Relaxed point defects in Cu2AlGaTe4 (I-4)

Each is one defect in a periodic cell, named by the atoms that it adds and removes. Nearby atoms may have rearranged, and its site needn't be the most stable one. Unless it was free, the lattice is the bulk crystal's, which may come from another functional.

Cu in place of one Te atom (Al6Cu13Ga6Te23, charge -3), relaxed in r2SCAN:
48
Lattice="3.0191 -9.0573 -6.004 3.0191 9.0573 -6.004 9.0573 -3.0191 6.004" pbc="T T T"
Cu 6.048 -0.007 -11.987
Cu 6.161 -2.959 -9.035
Cu 6.023 3.025 -8.976
Te 7.693 -4.457 -7.648
Te 4.523 -1.625 -7.54
Te 10.521 -1.507 -7.51
Te 4.471 4.475 -7.523
Te 7.36 1.575 -7.338
Al 6.259 -6.034 -6.185
Cu 3.102 -3.175 -6.034
Cu 9.039 -3.001 -5.984
Al 5.908 -0.039 -5.955
Cu 9.011 3.035 -5.988
Al 5.981 6.009 -5.971
Al 11.975 -0.065 -5.946
Te 8.177 -7.423 -5.011
Te 4.591 -4.714 -4.563
Te 10.659 -4.554 -4.628
Te 4.34 1.487 -4.555
Te 7.581 -1.455 -4.479
Te 13.65 -1.489 -4.485
Te 7.557 4.54 -4.496
Te 4.561 7.626 -4.514
Te 10.399 1.549 -4.381
Ga 6.198 -8.58 -3.122
Cu 9.231 -6.012 -3.071
Ga 6.103 -3.107 -3.105
Ga 12.052 -3.031 -3.02
Cu 2.979 -0.041 -3.042
Ga 6.288 2.564 -2.969
Cu 9 6.032 -2.955
Cu 8.638 1.5 -2.402
Te 7.574 -4.71 -1.569
Te 4.486 -1.604 -1.619
Te 10.441 -1.451 -1.592
Te 10.54 -7.584 -1.479
Te 1.554 1.427 -1.48
Te 10.554 4.599 -1.454
Cu 6.951 1.767 -0.826
Al 9.077 2.681 -0.22
Al 9.127 -3.134 -0.093
Cu 11.963 -0.034 -0.064
Cu 5.982 -0.515 0.051
Te 10.676 -4.634 1.432
Te 7.613 -1.684 1.524
Te 10.705 1.532 1.554
Ga 9.024 -5.973 3.014
Ga 9.128 -0.018 2.981

Cu in place of one Te atom (Al6Cu13Ga6Te23, charge -2, atomic moments summing to 0.6 μB), loosely relaxed in r2SCAN:
48
Lattice="3.0191 -9.0573 -6.004 3.0191 9.0573 -6.004 9.0573 -3.0191 6.004" pbc="T T T"
Cu 6.174 -3.011 -9.016
Te 7.719 -4.518 -7.609
Te 4.553 -1.619 -7.565
Te 10.58 -1.564 -7.489
Te 7.512 1.566 -7.467
Te 4.501 4.471 -7.532
Al 6.183 -6.01 -6.154
Cu 3.081 -3.101 -6.053
Cu 3.041 -9.029 -6.009
Cu 9.034 -3.013 -5.967
Al 5.999 -0.049 -6.029
Al 6.041 5.994 -6.009
Al 11.979 -0.001 -5.921
Te 7.913 -7.495 -4.791
Te 4.553 -4.631 -4.573
Te 10.636 -4.573 -4.62
Te 4.41 1.481 -4.643
Te 13.647 -1.481 -4.5
Te 7.619 -1.438 -4.48
Te 7.569 4.516 -4.501
Te 4.537 7.583 -4.546
Te 10.366 1.547 -4.337
Ga 6.156 -8.93 -3.066
Cu 9.18 -6.008 -3.07
Ga 6.108 -3.071 -3.103
Cu 3.025 -0.011 -3.094
Cu 3.034 -6.03 -2.999
Ga 12.054 -3.033 -3.025
Ga 6.289 2.517 -2.971
Cu 9.055 5.995 -2.989
Cu 8.522 1.509 -2.35
Te 7.578 -4.656 -1.554
Te 4.507 -1.55 -1.623
Te 10.459 -1.439 -1.604
Te 10.535 -7.545 -1.481
Te 1.567 1.433 -1.519
Te 10.566 4.58 -1.44
Cu 6.847 1.803 -0.717
Al 9.055 2.678 -0.198
Al 9.129 -3.085 -0.087
Cu 11.982 -0.029 -0.084
Cu 6.034 -6.019 0.007
Cu 5.973 -0.404 0.05
Te 10.66 -4.597 1.435
Te 7.59 -1.632 1.51
Te 10.715 1.512 1.545
Ga 9.036 -5.975 3.01
Ga 9.113 -0.001 2.984

Cu in place of one Ga atom (Al6Cu13Ga5Te24, charge -2), relaxed in r2SCAN:
48
Lattice="3.0191 -9.0573 -6.004 3.0191 9.0573 -6.004 9.0573 -3.0191 6.004" pbc="T T T"
Cu 6.076 -3.038 -8.973
Cu 6.025 3.015 -8.987
Te 7.59 -4.521 -7.537
Te 4.539 -1.57 -7.514
Te 10.565 -1.577 -7.502
Te 7.539 1.56 -7.476
Te 4.532 4.479 -7.475
Al 6.079 -5.967 -6.042
Cu 3.025 -3.024 -6.015
Cu 9.002 -3.029 -6.017
Al 5.964 0.038 -5.957
Al 12.065 -0.003 -6.008
Cu 3.028 2.973 -5.995
Te 7.601 -7.547 -4.525
Te 4.459 -4.542 -4.497
Te 10.521 -4.537 -4.548
Te 7.587 -1.492 -4.51
Te 13.638 -1.513 -4.508
Te 10.502 1.5 -4.508
Te 4.515 1.556 -4.469
Te 7.567 4.485 -4.462
Te 4.486 7.526 -4.517
Ga 6.026 -9.049 -3.006
Cu 9.068 -6.033 -3.033
Ga 6.021 -2.996 -3.004
Ga 12.058 -3.042 -2.998
Cu 3.038 0.027 -3.048
Cu 9.026 0.013 -2.974
Cu 6.038 3.014 -3.001
Ga 12.08 3.012 -2.996
Cu 9.043 6.008 -3.026
Te 10.569 -7.505 -1.511
Te 7.554 -4.583 -1.518
Te 10.556 -1.458 -1.507
Te 4.522 -1.432 -1.494
Te 1.53 1.458 -1.486
Te 7.511 1.49 -1.541
Te 10.556 4.566 -1.485
Cu 6.026 -5.996 0.013
Al 3.102 -3.057 0.041
Al 9.055 -3.022 -0.008
Cu 0.008 -0.01 -0.005
Cu 6.085 0.009 -0.015
Al 9.031 2.928 -0.039
Te 10.623 -4.527 1.492
Te 7.498 -1.53 1.506
Te 10.658 1.516 1.5
Ga 9.093 -0.012 2.983

Cu in place of one Ga atom (Al6Cu13Ga5Te24, charge -1, atomic moments summing to 0.8 μB), relaxed in r2SCAN:
48
Lattice="3.0191 -9.0573 -6.004 3.0191 9.0573 -6.004 9.0573 -3.0191 6.004" pbc="T T T"
Cu 6.085 -3.045 -8.977
Cu 6.031 3.018 -8.991
Te 7.608 -4.521 -7.523
Te 4.536 -1.585 -7.516
Te 10.563 -1.582 -7.501
Te 7.544 1.568 -7.481
Te 4.531 4.474 -7.483
Al 6.073 -5.989 -6.037
Cu 3.023 -3.023 -6.008
Cu 9.007 -3.02 -6.006
Al 5.973 0.037 -5.983
Al 12.064 -0.004 -6.012
Cu 3.033 2.979 -5.994
Cu 3.026 9.048 -6.002
Te 7.605 -7.553 -4.518
Te 4.461 -4.543 -4.504
Te 10.51 -4.536 -4.536
Te 7.581 -1.488 -4.508
Te 13.641 -1.508 -4.507
Te 4.511 1.542 -4.47
Te 10.497 1.506 -4.507
Te 7.573 4.496 -4.46
Te 4.488 7.522 -4.518
Ga 6.028 -9.053 -3.006
Cu 9.066 -6.039 -3.026
Ga 6.018 -3.003 -3.005
Ga 12.062 -3.037 -3.011
Cu 3.036 0.025 -3.039
Cu 9.021 0.019 -2.977
Cu 6.041 3.016 -3.021
Cu 9.047 6.013 -3.021
Te 10.568 -7.5 -1.503
Te 7.549 -4.59 -1.52
Te 4.525 -1.43 -1.496
Te 10.557 -1.449 -1.502
Te 1.523 1.449 -1.487
Te 7.494 1.491 -1.527
Te 10.563 4.573 -1.486
Cu 6.028 -5.994 0.013
Al 3.096 -3.057 0.022
Al 9.05 -3.025 -0.014
Cu 6.085 0.006 -0.006
Al 9.036 2.954 -0.037
Te 10.626 -4.522 1.491
Te 7.496 -1.531 1.506
Te 10.655 1.509 1.501
Ga 9.062 -6.04 2.999
Ga 9.082 -0.012 2.989

Cu in place of one Al atom (Al5Cu13Ga6Te24, charge -2), relaxed in r2SCAN:
48
Lattice="3.0191 -9.0573 -6.004 3.0191 9.0573 -6.004 9.0573 -3.0191 6.004" pbc="T T T"
Cu 6.031 -0.005 -11.993
Cu 5.983 -3.005 -9.002
Ga 9.006 0.09 -8.963
Te 7.535 -4.454 -7.502
Te 10.544 -1.561 -7.51
Te 4.578 -1.534 -7.459
Te 4.539 4.465 -7.493
Te 7.498 1.535 -7.444
Cu 3.043 -3.006 -6.051
Al 6.037 -6.013 -6.003
Cu 9.032 -3.006 -5.968
Cu 6.034 -0.005 -6.007
Al 12.063 -0.032 -5.995
Cu 3.045 2.999 -5.963
Cu 9.044 2.991 -6.031
Te 7.58 -1.458 -4.56
Te 4.506 1.456 -4.56
Te 7.609 -7.548 -4.533
Te 4.483 -4.511 -4.505
Te 10.511 -4.531 -4.518
Te 13.637 -1.509 -4.483
Te 10.504 1.492 -4.501
Te 7.592 4.509 -4.503
Te 4.483 7.541 -4.495
Ga 6.131 -2.977 -3.057
Cu 3.075 -6.047 -2.985
Cu 9.057 -6.041 -3.015
Cu 9.052 -0.061 -3.015
Cu 3.034 0.045 -3.026
Ga 5.941 2.975 -3.041
Cu 9.04 6.036 -3.003
Ga 12.116 -3.096 -2.947
Te 10.549 -7.505 -1.486
Te 7.559 -4.594 -1.486
Te 4.533 -1.47 -1.52
Te 10.589 -1.46 -1.487
Te 1.506 1.458 -1.486
Te 7.55 1.457 -1.529
Te 10.558 4.574 -1.491
Al 3.033 -3.014 0.005
Al 9.082 -3.029 -0.015
Cu 6.05 -0.008 -0.028
Al 9.03 3.006 -0.002
Te 10.643 -4.532 1.496
Te 7.497 -1.529 1.485
Te 10.61 1.505 1.483
Ga 9.069 -6.048 2.997
Ga 9.05 0.002 3.005

Cu in place of one Al atom (Al5Cu13Ga6Te24, charge -1, atomic moments summing to 0.8 μB), relaxed in r2SCAN:
48
Lattice="3.0191 -9.0573 -6.004 3.0191 9.0573 -6.004 9.0573 -3.0191 6.004" pbc="T T T"
Cu 6.033 -0.002 -11.99
Cu 5.985 -3.003 -8.992
Te 7.537 -4.452 -7.5
Te 10.541 -1.558 -7.513
Te 4.561 -1.536 -7.458
Te 4.54 4.459 -7.489
Te 7.517 1.532 -7.444
Al 6.039 -6.022 -6.007
Cu 3.04 -3.005 -6.042
Cu 9.028 -2.987 -5.972
Cu 6.04 -0.006 -6.028
Al 12.068 -0.025 -6.007
Cu 3.048 2.99 -5.966
Cu 9.05 2.996 -6.029
Te 7.614 -7.547 -4.531
Te 4.476 -4.521 -4.508
Te 10.494 -4.529 -4.521
Te 13.646 -1.501 -4.487
Te 7.572 -1.446 -4.536
Te 4.506 1.433 -4.548
Te 10.505 1.493 -4.503
Te 7.602 4.514 -4.502
Te 4.472 7.54 -4.493
Ga 5.991 -8.977 -2.984
Cu 3.076 -6.046 -2.979
Cu 9.059 -6.042 -3.011
Ga 12.117 -3.089 -2.981
Ga 6.102 -2.987 -3.047
Cu 9.056 -0.05 -3.008
Cu 3.032 0.039 -3.015
Ga 5.961 2.984 -3.049
Cu 9.042 6.036 -2.999
Te 10.559 -7.499 -1.489
Te 7.556 -4.596 -1.492
Te 4.53 -1.464 -1.51
Te 10.594 -1.466 -1.49
Te 1.503 1.451 -1.487
Te 7.545 1.451 -1.521
Te 10.563 4.583 -1.49
Al 3.03 -3.015 0.007
Al 9.073 -3.031 -0.014
Cu 6.048 -0.008 -0.02
Al 9.036 3.011 -0.013
Te 10.644 -4.531 1.497
Te 7.489 -1.531 1.487
Te 10.619 1.505 1.491
Ga 9.066 -6.045 2.994
Ga 9.048 -0.006 3

Ga in place of one Te atom (Al6Cu12Ga7Te23, charge -3), relaxed in r2SCAN:
48
Lattice="3.0191 -9.0573 -6.004 3.0191 9.0573 -6.004 9.0573 -3.0191 6.004" pbc="T T T"
Cu 6.052 -2.972 -9.014
Cu 5.991 3.065 -8.969
Te 7.554 -4.434 -7.533
Te 4.537 -1.546 -7.475
Te 10.544 -1.491 -7.465
Te 4.466 4.509 -7.474
Te 7.454 1.63 -7.407
Al 6.101 -5.98 -6.045
Cu 9.025 -2.995 -5.989
Al 12.036 0.071 -5.965
Al 6.027 6.051 -5.979
Al 5.93 0.067 -5.925
Cu 8.997 3.11 -5.944
Te 7.693 -7.545 -4.607
Te 10.539 -4.513 -4.551
Te 4.472 -4.552 -4.499
Te 7.565 -1.471 -4.515
Te 13.602 -1.461 -4.477
Te 10.434 1.54 -4.456
Te 4.445 1.602 -4.461
Te 4.479 7.615 -4.5
Te 7.528 4.584 -4.443
Cu 9.062 -5.985 -3.057
Ga 6.032 -8.9 -2.989
Ga 6.01 -2.981 -3.003
Ga 12.02 -3.03 -2.971
Cu 2.991 0.041 -3.04
Cu 8.992 0.018 -2.956
Cu 9.024 6.064 -2.953
Ga 11.995 3.083 -2.948
Ga 6.291 2.772 -2.645
Te 10.542 -7.471 -1.504
Te 7.528 -4.579 -1.508
Te 4.473 -1.434 -1.507
Te 10.537 -1.426 -1.489
Te 1.512 1.498 -1.486
Ga 7.595 1.129 -1.421
Te 10.522 4.625 -1.425
Al 8.845 2.844 -0.207
Cu 6.074 -0.043 -0.059
Cu 12.06 -12.018 0.021
Cu 12.072 -6.042 0.003
Al 9.029 -2.991 -0.004
Cu 12.005 0.039 0.054
Te 10.585 -4.526 1.495
Te 7.477 -1.521 1.531
Te 10.603 1.626 1.496
Ga 9.091 0.058 2.962

Ga in place of one Te atom (Al6Cu12Ga7Te23, charge -2, atomic moments summing to 0.5 μB), relaxed in r2SCAN:
48
Lattice="3.0191 -9.0573 -6.004 3.0191 9.0573 -6.004 9.0573 -3.0191 6.004" pbc="T T T"
Cu 6.086 -2.992 -8.997
Cu 6.023 3.038 -8.995
Te 7.608 -4.474 -7.547
Te 4.538 -1.557 -7.506
Te 10.565 -1.527 -7.48
Te 7.526 1.595 -7.471
Te 4.492 4.483 -7.501
Al 6.121 -6 -6.063
Cu 3.043 -9.007 -6.001
Cu 3.032 -3.036 -6.019
Cu 9.042 -3.018 -5.998
Al 5.969 0.048 -5.983
Al 12.038 0.05 -5.97
Te 7.699 -7.573 -4.613
Te 10.549 -4.531 -4.561
Te 4.489 -4.568 -4.528
Te 7.565 -1.496 -4.534
Te 13.623 -1.478 -4.501
Te 4.479 1.58 -4.514
Te 7.574 4.577 -4.5
Te 4.492 7.593 -4.509
Te 10.433 1.522 -4.442
Cu 9.08 -6.019 -3.068
Cu 3.021 0.039 -3.064
Ga 6.073 -8.976 -3.016
Ga 6.014 -3.01 -3.018
Ga 12.04 -3.031 -3.008
Cu 8.983 -0.056 -2.961
Ga 12.036 3.067 -2.976
Cu 9.047 6.034 -2.968
Ga 6.322 2.783 -2.795
Te 10.553 -7.491 -1.507
Te 7.55 -4.594 -1.532
Te 4.483 -1.457 -1.533
Te 10.55 -1.445 -1.48
Te 1.538 1.485 -1.51
Ga 7.578 1.203 -1.397
Te 10.572 4.616 -1.445
Al 8.944 2.867 -0.181
Cu 6.1 -0.099 -0.085
Cu 6.019 -5.983 0.025
Al 3.015 -3.019 -0.003
Al 9.044 -3.025 -0.008
Cu 12.03 0.034 0.031
Te 10.62 -4.54 1.479
Te 7.497 -1.545 1.524
Te 10.638 1.591 1.514
Ga 9.097 0.032 2.961

Ga in place of one Cu atom (Al6Cu11Ga7Te24, charge +2), loosely relaxed in r2SCAN:
48
Lattice="3.0191 -9.0573 -6.004 3.0191 9.0573 -6.004 9.0573 -3.0191 6.004" pbc="T T T"
Cu 6.041 -3.039 -9.012
Te 7.545 -4.468 -7.492
Te 4.54 -1.592 -7.504
Te 10.565 -1.575 -7.492
Te 7.58 1.527 -7.47
Te 4.486 4.504 -7.468
Al 6.07 -6.101 -6.052
Cu 9.052 -3.023 -6.007
Al 5.971 -0.026 -5.954
Te 13.592 -1.566 -4.552
Te 7.641 -7.54 -4.52
Te 4.518 -4.488 -4.549
Te 10.511 -4.524 -4.528
Te 7.603 -1.515 -4.517
Te 4.457 1.516 -4.486
Te 10.481 1.5 -4.519
Te 7.617 4.52 -4.481
Te 4.47 7.526 -4.505
Ga 6.1 -9.093 -3.074
Ga 3.013 -6.04 -3.023
Cu 9.07 -6.021 -3.02
Cu 3.015 -0.004 -3.006
Cu 9.035 -0.002 -3.009
Ga 6.039 3.012 -2.98
Ga 12.008 -3.072 -2.923
Ga 6.081 -2.974 -2.919
Te 10.581 -7.484 -1.531
Te 7.57 -4.596 -1.496
Te 4.523 -1.428 -1.486
Te 10.542 -1.438 -1.493
Te 1.502 1.439 -1.514
Te 7.553 1.449 -1.497
Te 10.566 4.591 -1.489
Al 9.034 -8.994 -0.055
Cu 6.041 -6.005 0.001
Cu 12.045 -6.038 -0.018
Al 3.085 -3.002 0.043
Al 9.05 -3.011 0.014
Cu 0.035 -0.018 -0.009
Cu 6.058 -0.003 -0.005
Cu 12.063 -0.035 0.007
Al 9.063 3.007 -0.003
Te 10.64 -4.522 1.488
Te 7.477 -1.52 1.497
Te 10.638 1.508 1.487
Ga 9.006 -5.982 2.931
Cu 6.042 -3.013 3.007
Ga 9.06 -0.014 2.971

Al in place of one Te atom (Al7Cu12Ga6Te23, charge -2, atomic moments summing to 0.5 μB), relaxed in r2SCAN:
48
Lattice="3.0191 -9.0573 -6.004 3.0191 9.0573 -6.004 9.0573 -3.0191 6.004" pbc="T T T"
Cu 6.081 -2.976 -8.982
Cu 6.004 3.066 -8.97
Te 7.595 -4.46 -7.53
Te 4.53 -1.548 -7.487
Te 10.546 -1.503 -7.46
Te 7.502 1.615 -7.451
Te 4.466 4.502 -7.478
Cu 3.032 -8.979 -5.977
Al 6.113 -5.993 -6.045
Cu 3.021 -3.027 -6.002
Cu 9.037 -3.008 -5.986
Al 5.953 0.064 -5.966
Al 12.025 0.066 -5.952
Cu 9.023 3.086 -5.965
Al 6.017 6.058 -5.994
Te 7.695 -7.563 -4.6
Te 4.48 -4.558 -4.513
Te 10.538 -4.51 -4.535
Te 7.552 -1.488 -4.527
Te 13.609 -1.455 -4.477
Te 4.445 1.594 -4.511
Te 7.563 4.6 -4.487
Te 4.479 7.613 -4.494
Te 10.42 1.538 -4.428
Cu 9.067 -6.005 -3.05
Cu 3.003 0.045 -3.054
Ga 6.058 -8.951 -3.001
Ga 6.001 -2.994 -3.004
Ga 12.036 -3.016 -2.986
Cu 8.978 -0.055 -2.963
Ga 12.009 3.084 -2.947
Cu 9.029 6.056 -2.94
Ga 6.273 2.821 -2.817
Te 10.538 -7.476 -1.489
Te 7.534 -4.581 -1.52
Te 4.469 -1.44 -1.518
Te 10.527 -1.439 -1.471
Te 1.531 1.498 -1.496
Al 7.545 1.215 -1.419
Te 10.558 4.644 -1.417
Cu 6.089 -0.089 -0.064
Al 8.942 2.898 -0.148
Al 9.024 -3.014 0.01
Cu 11.994 0.05 0.037
Te 10.598 -4.536 1.495
Te 7.484 -1.532 1.548
Te 10.627 1.607 1.539
Ga 9.084 0.05 2.983

Al in place of one Cu atom (Al7Cu11Ga6Te24, charge +2), loosely relaxed in r2SCAN:
48
Lattice="3.0191 -9.0573 -6.004 3.0191 9.0573 -6.004 9.0573 -3.0191 6.004" pbc="T T T"
Cu 6.04 -3.043 -9.012
Te 7.546 -4.469 -7.492
Te 4.538 -1.599 -7.501
Te 10.567 -1.575 -7.494
Te 7.572 1.523 -7.473
Te 4.497 4.508 -7.479
Al 6.07 -6.1 -6.054
Cu 9.052 -3.021 -6.008
Al 5.966 -0.03 -5.95
Te 7.642 -7.538 -4.521
Te 4.512 -4.499 -4.536
Te 10.513 -4.524 -4.53
Te 13.594 -1.556 -4.54
Te 7.601 -1.516 -4.516
Te 4.457 1.518 -4.487
Te 10.481 1.5 -4.52
Te 7.617 4.521 -4.484
Te 4.467 7.526 -4.504
Ga 6.103 -9.096 -3.078
Al 3.014 -6.045 -3.013
Cu 9.071 -6.018 -3.023
Cu 3.014 -0.001 -3.006
Cu 9.034 -0.001 -3.011
Ga 6.04 3.013 -2.981
Ga 12.006 -3.078 -2.918
Ga 6.082 -2.972 -2.915
Te 10.578 -7.483 -1.533
Te 7.571 -4.596 -1.494
Te 4.523 -1.424 -1.484
Te 10.543 -1.437 -1.494
Te 1.5 1.44 -1.514
Te 7.554 1.449 -1.497
Te 10.568 4.594 -1.489
Al 9.033 -8.993 -0.057
Cu 6.043 -6.002 0
Cu 12.039 -6.041 -0.018
Al 3.086 -2.998 0.044
Al 9.051 -3.009 0.014
Cu 0.037 -0.017 -0.008
Cu 6.06 -0.002 -0.004
Cu 12.065 -0.036 0.005
Al 9.064 3.007 -0.005
Te 10.642 -4.521 1.486
Te 7.477 -1.52 1.497
Te 10.638 1.506 1.484
Ga 9.004 -5.978 2.925
Cu 6.042 -3.015 3.007
Ga 9.06 -0.013 2.97

One Cu vacancy (Al16Cu31Ga16Te64, charge -1), relaxed in r2SCAN:
127
Lattice="0 -12.0764 -12.0079 -12.0764 0 -12.0079 12.0764 0 -12.0079" pbc="T T T"
Te 1.517 -10.517 -31.537
Te -1.562 -10.577 -28.535
Te 4.481 -10.57 -28.526
Te 1.571 -7.552 -28.531
Ga -0.003 -9.059 -27.023
Ga 6.055 -9.074 -27
Cu 3.019 -6.041 -27.017
Te -4.524 -10.629 -25.517
Te 1.516 -10.624 -25.515
Te 7.575 -10.63 -25.503
Te -1.511 -7.491 -25.514
Te 4.528 -7.495 -25.517
Te 1.523 -4.585 -25.514
Cu -6.046 -12.075 -24.012
Al -3.021 -9.059 -24.017
Al 3.023 -9.057 -24.011
Al 9.096 -9.082 -23.971
Cu -6.036 -6.037 -24.007
Cu 0.004 -6.033 -24.014
Al 2.99 -3.003 -23.969
Te 10.668 -10.644 -22.591
Te 1.418 -1.439 -22.591
Te -7.495 -10.561 -22.518
Te -1.454 -10.566 -22.518
Te 4.591 -10.568 -22.521
Te 7.495 -7.55 -22.527
Te -4.581 -7.55 -22.516
Te 1.458 -7.548 -22.516
Te -1.45 -4.515 -22.529
Te 4.592 -4.534 -22.525
Cu 12.052 -9.105 -21.061
Cu 0.032 -2.974 -21.058
Ga 3.023 -12.073 -21.002
Ga 9.08 -12.034 -21.045
Cu -6.037 -9.061 -21.011
Cu 0.001 -9.057 -21.009
Cu 6.043 -9.055 -21.012
Ga 9.061 -6.053 -21.008
Ga -3.004 -6.027 -21.021
Ga 3.025 -6.029 -21.005
Cu -6.036 -3.016 -21.01
Cu 6.041 -3.025 -21.012
Ga 3.003 -0.046 -21.046
Te -4.528 -10.508 -19.503
Te 1.503 -10.51 -19.501
Te 7.541 -10.512 -19.509
Te -7.542 -7.605 -19.512
Te -1.502 -7.602 -19.507
Te 4.536 -7.608 -19.506
Te 10.587 -7.63 -19.529
Te -4.531 -4.475 -19.511
Te 7.551 -4.475 -19.508
Te 1.499 -4.45 -19.527
Te -1.51 -1.564 -19.527
Te 4.544 -1.569 -19.509
Al 6.034 -12.069 -18.005
Cu -9.055 -9.068 -18.019
Cu -3.008 -9.061 -18.001
Cu 3.02 -9.059 -18.003
Cu 9.062 -9.059 -18.018
Al 12.07 -6.051 -18.018
Al -6.037 -6.04 -18.009
Al 0.012 -6.028 -18.018
Al 6.044 -6.04 -18.009
Cu -9.064 -3.018 -17.999
Cu -3.017 -3.013 -18.018
Cu 3.022 -3.02 -18.015
Cu 9.061 -3.021 -18.003
Al 0.004 -0.002 -18.038
Al 6.049 -0.011 -18.005
Te -1.554 -10.562 -16.498
Te 4.458 -10.579 -16.503
Te 7.607 -7.554 -16.519
Te -4.471 -7.549 -16.515
Te 1.569 -7.536 -16.522
Te -7.601 -4.531 -16.513
Te -1.565 -4.528 -16.523
Te 4.48 -4.527 -16.518
Te 10.515 -4.543 -16.521
Te -4.477 -1.51 -16.517
Te 1.569 -1.503 -16.525
Te 7.627 -1.5 -16.503
Cu 2.974 -12.044 -14.963
Ga 0.046 -9.069 -14.976
Ga 6.03 -9.058 -15.009
Cu -3.015 -6.039 -15.009
Cu 3.026 -6.038 -15.009
Cu 9.056 -6.04 -15.009
Ga -6.051 -3.005 -14.991
Ga 0.007 -3.018 -15.015
Ga 6.054 -3.019 -15.007
Ga 12.037 -3.009 -14.974
Cu -3.019 -0.002 -15.012
Cu 3.022 0 -15.01
Cu 9.107 -0.034 -14.964
Te -1.517 -7.496 -13.508
Te 4.534 -7.483 -13.503
Te -4.522 -4.585 -13.51
Te 1.517 -4.588 -13.507
Te 7.549 -4.595 -13.503
Te -7.57 -1.45 -13.493
Te -1.512 -1.454 -13.507
Te 4.529 -1.452 -13.507
Te 1.454 -10.645 -13.439
Te 10.629 -1.433 -13.439
Al 3.009 -9.081 -12.047
Cu -6.034 -6.042 -12.012
Cu 0 -6.046 -12.009
Al -3.017 -3.024 -12.003
Al 3.024 -3.02 -12.008
Al 9.075 -2.997 -12.047
Cu 0.001 0 -12.005
Cu 6.05 -0.004 -12.004
Te 1.457 -7.564 -10.523
Te -1.449 -4.53 -10.511
Te 4.585 -4.528 -10.507
Te -4.584 -1.512 -10.513
Te 1.458 -1.511 -10.51
Te 7.502 -1.518 -10.51
Ga 3.007 -6.049 -9.012
Cu 0.002 -3.021 -9.001
Ga -3.019 -0.005 -8.994
Te 1.507 -4.475 -7.498
Te -1.498 -1.569 -7.494
Te 4.533 -1.572 -7.495
Al 0.002 -0.002 -5.977
Te 1.56 -1.515 -4.488
